Relaxed structures from a DFT study of the 180° domain wall on (11-20) in wurtzite Ga0.933Sc0.067N

They can include metastable forms and reference structures, such as a clean host or a free molecule. Learned potentials proposed many of the starting structures, and made any amorphous part.

The alloy with the wall at one place (Ga112N120Sc8), relaxed in r2SCAN+rVV10:
240
Lattice="10.3777 0 0 0 11.0809 0 -0.0036 2.7787 24.1048" pbc="T T T"
Ga 10.041 3.063 0.845
N 0.277 4.866 0.831
N 2.901 8.606 0.841
Ga 10.042 8.612 0.829
N 8.063 3.021 0.864
N 2.868 3.053 0.851
Ga 4.844 3.058 0.87
Ga 7.435 4.818 0.887
Ga 2.256 4.866 0.859
N 5.459 4.864 0.893
Ga 4.87 8.622 0.865
N 0.276 10.43 0.857
Ga 2.259 10.411 0.859
N 5.479 10.43 0.869
Ga 7.456 10.443 0.899
N 8.069 8.651 0.964
N 0.328 7.596 2.313
N 2.885 0.29 2.42
Ga 4.828 0.282 2.424
Ga 10.024 0.316 2.419
N 0.289 2.143 2.419
Ga 2.233 2.124 2.421
N 5.475 2.109 2.432
Ga 7.423 2.121 2.438
N 2.883 5.811 2.43
Ga 4.826 5.814 2.427
N 8.068 5.821 2.428
Ga 10.021 5.795 2.393
Ga 2.256 7.644 2.386
N 5.458 7.65 2.418
N 8.074 0.303 2.461
Ga 7.405 7.66 2.461
N 2.871 3.048 4.021
Ga 4.826 3.05 4.009
N 8.07 3.057 4.02
Ga 10.023 3.057 4.023
N 0.278 4.901 4.02
Ga 2.23 4.891 4.024
N 5.474 4.875 3.991
Ga 7.427 4.893 4.023
N 2.832 8.586 4.023
Ga 4.814 8.578 4.002
N 8.004 8.594 4.048
Sc 10.073 8.589 4.014
N 5.446 10.431 4.028
Ga 7.407 10.437 4.037
Ga 2.255 10.467 4.029
N 0.318 10.553 4.027
N 5.473 7.599 5.536
Ga 2.236 2.135 5.623
N 5.47 2.137 5.592
Ga 7.423 2.132 5.603
N 0.284 2.154 5.63
N 2.872 5.802 5.625
Ga 4.831 5.777 5.575
N 8.073 5.813 5.614
Ga 10.021 5.79 5.642
Ga 2.232 7.646 5.65
Ga 7.418 7.646 5.615
N 2.877 11.372 5.634
Ga 4.83 11.398 5.609
N 8.071 11.377 5.61
Ga 10.023 11.401 5.625
N 0.293 7.606 5.722
N 5.503 4.84 7.125
N 2.876 3.049 7.224
Ga 4.834 3.03 7.197
N 8.066 3.035 7.195
Ga 10.016 3.04 7.232
N 0.259 4.876 7.242
Ga 2.212 4.888 7.226
Ga 7.441 4.875 7.192
N 2.797 8.601 7.241
Sc 4.869 8.638 7.213
N 8.032 8.609 7.21
N 0.255 10.45 7.223
Ga 2.21 10.453 7.227
Ga 7.448 10.485 7.217
N 5.511 10.589 7.219
Ga 10.008 8.592 7.251
N 0.291 2.12 8.822
Ga 2.239 2.129 8.823
Ga 7.423 2.142 8.793
N 5.461 2.164 8.838
N 2.788 5.823 8.829
Sc 4.866 5.789 8.847
N 8.034 5.825 8.805
Ga 10.007 5.818 8.832
Ga 2.189 7.672 8.838
Ga 7.453 7.683 8.824
N 2.875 11.365 8.826
Ga 4.835 11.404 8.834
N 8.066 11.375 8.83
Ga 10.018 11.365 8.834
N 0.237 7.671 8.854
N 5.522 7.72 8.913
N 8.108 3.103 10.318
N 2.843 3.055 10.43
Ga 10.038 3.061 10.402
N 0.26 4.909 10.441
Ga 2.206 4.903 10.436
Ga 7.445 4.906 10.428
N 2.865 8.589 10.432
N 8.072 8.585 10.405
Ga 10.016 8.597 10.445
N 0.287 10.434 10.418
Ga 2.234 10.435 10.417
Ga 7.422 10.415 10.404
N 5.46 10.46 10.428
Ga 4.8 3.038 10.454
N 5.504 4.832 10.548
Ga 4.823 8.617 10.458
N 0.252 2.125 12.03
Ga 2.215 2.122 12.036
N 5.38 2.104 12.044
Sc 7.449 2.135 12.017
N 2.874 5.827 12.029
N 8.064 5.826 12.039
Ga 10.012 5.827 12.047
N 0.287 7.661 12.033
Ga 2.235 7.665 12.039
N 5.468 7.661 12.03
Ga 7.416 7.666 11.987
N 8.107 11.282 11.99
Ga 10.037 11.34 12.025
N 2.848 11.358 12.023
Ga 4.793 11.357 12.027
Ga 4.825 5.822 12.065
N 8.058 8.626 13.507
N 2.831 3.055 13.615
Ga 4.81 3.072 13.604
Ga 10.053 3.086 13.629
N 0.281 4.9 13.613
Ga 2.254 4.879 13.603
N 5.437 4.878 13.62
Ga 7.425 4.866 13.614
N 2.883 8.599 13.606
Ga 4.859 8.62 13.588
Ga 10.031 8.613 13.592
N 0.274 10.422 13.607
Ga 2.249 10.406 13.598
N 5.471 10.43 13.572
Ga 7.45 10.416 13.563
N 8.085 3.096 13.692
Ga 2.922 2.103 15.319
N 4.908 2.118 15.308
Ga 8.136 2.108 15.35
N 10.116 2.113 15.322
N 7.479 5.722 15.332
N 2.338 5.831 15.309
Ga 5.509 5.809 15.318
Ga 0.349 5.851 15.317
Ga 2.953 7.644 15.306
N 4.974 7.648 15.27
Sc 8.038 7.662 15.31
N 10.14 7.668 15.296
Ga 0.341 11.384 15.305
N 2.311 11.374 15.291
Ga 5.524 11.382 15.264
N 7.515 11.367 15.287
Ga 2.933 10.428 16.846
N 4.859 10.393 16.769
N 7.499 3.038 16.918
Ga 0.364 3.06 16.882
N 2.303 3.063 16.88
Ga 5.548 3.076 16.866
Ga 2.95 4.893 16.884
N 4.892 4.89 16.881
Ga 8.147 4.866 16.897
N 10.097 4.895 16.886
Ga 0.367 8.596 16.872
N 2.311 8.59 16.873
Ga 5.528 8.591 16.865
N 10.115 10.436 16.879
Ga 8.165 10.466 16.884
N 7.464 8.674 17.013
N 4.864 7.615 18.394
Ga 8.169 2.146 18.51
N 10.123 2.145 18.491
Ga 2.936 2.167 18.49
N 4.871 2.267 18.489
Ga 0.355 5.819 18.486
N 2.304 5.808 18.485
Ga 5.545 5.807 18.468
N 7.506 5.835 18.48
Ga 2.929 7.649 18.464
Ga 8.161 7.683 18.52
N 10.118 7.67 18.479
Ga 0.372 11.376 18.475
N 2.341 11.374 18.468
Sc 5.514 11.4 18.46
N 7.591 11.39 18.475
Ga 0.363 3.069 20.087
N 2.311 3.066 20.096
Ga 5.544 3.104 20.093
N 7.502 3.088 20.077
Ga 2.954 4.908 20.087
N 4.909 4.939 20.101
Ga 8.142 4.914 20.075
N 10.095 4.909 20.084
Ga 0.368 8.587 20.083
N 2.337 8.578 20.088
Sc 5.513 8.556 20.117
N 7.594 8.597 20.13
N 10.149 10.446 20.078
Ga 2.912 10.45 20.095
Ga 8.19 10.453 20.057
N 4.839 10.483 20.157
N 7.471 11.445 21.559
Ga 0.362 5.816 21.69
N 2.302 5.812 21.69
Ga 5.551 5.799 21.731
N 7.502 5.805 21.681
Ga 2.927 7.647 21.721
Ga 8.179 7.626 21.709
N 10.127 7.658 21.689
Ga 0.367 11.382 21.686
N 2.316 11.384 21.697
Ga 5.537 11.417 21.678
Ga 2.953 13.223 21.691
N 4.898 13.244 21.692
Ga 8.142 13.242 21.663
N 10.094 13.216 21.676
N 4.853 7.589 21.808
N 10.111 10.444 23.238
N 7.516 3.05 23.268
Ga 0.338 3.076 23.252
N 2.315 3.061 23.262
Ga 5.537 3.071 23.272
Ga 2.935 4.869 23.258
N 4.915 4.867 23.286
Ga 8.122 4.864 23.256
N 10.099 4.885 23.253
N 7.495 8.469 23.279
Ga 0.345 8.633 23.256
N 2.328 8.623 23.272
Ga 5.515 8.569 23.302
Ga 2.965 10.426 23.25
N 4.997 10.436 23.276
Sc 8.008 10.433 23.271
